Relaxed crystal structures

GeSb4Se7 (P-3m1), relaxed in r2SCAN+rVV10:
{"group": "P-3m1", "cell": {"a": 4.017, "c": 22.573}, "sites": [["Ge", "1a", 0, 0, 0], ["Sb", "2d", "1/3", "2/3", 0.1544], ["Sb", "2d", "1/3", "2/3", 0.4166], ["Se", "1b", 0, 0, 0.5], ["Se", "2c", 0, 0, 0.2228], ["Se", "2d", "1/3", "2/3", 0.6521], ["Se", "2d", "1/3", "2/3", 0.9298]]}

SmSb3Se6 (P21/m), relaxed in r2SCAN+rVV10:
{"group": "P2_1/m", "cell": {"a": 11.949, "b": 3.993, "c": 12.066, "beta": 102.61}, "sites": [["Sm", "2e", 0.1861, 0.25, 0.0289], ["Sb", "2e", 0.3377, 0.25, 0.4232], ["Sb", "2e", 0.5923, 0.25, 0.157], ["Sb", "2e", 0.9696, 0.25, 0.6999], ["Se", "2e", 0.1221, 0.25, 0.4561], ["Se", "2e", 0.2561, 0.25, 0.7935], ["Se", "2e", 0.6086, 0.25, 0.4269], ["Se", "2e", 0.6192, 0.25, 0.9483], ["Se", "2e", 0.7825, 0.25, 0.7773], ["Se", "2e", 0.9641, 0.25, 0.1116]]}

SmSb3Se6 (P21/m), relaxed in r2SCAN+rVV10:
{"group": "P2_1/m", "cell": {"a": 11.653, "b": 4, "c": 11.503, "beta": 91.57}, "sites": [["Sm", "2e", 0.3315, 0.25, 0.4987], ["Sb", "2e", 0.8419, 0.25, 0.9541], ["Sb", "2e", 0.0123, 0.25, 0.3131], ["Sb", "2e", 0.5461, 0.25, 0.1798], ["Se", "2e", 0.0513, 0.25, 0.8707], ["Se", "2e", 0.5471, 0.25, 0.634], ["Se", "2e", 0.3674, 0.25, 0.9478], ["Se", "2e", 0.8784, 0.25, 0.5557], ["Se", "2e", 0.215, 0.25, 0.2031], ["Se", "2e", 0.7259, 0.25, 0.3217]]}
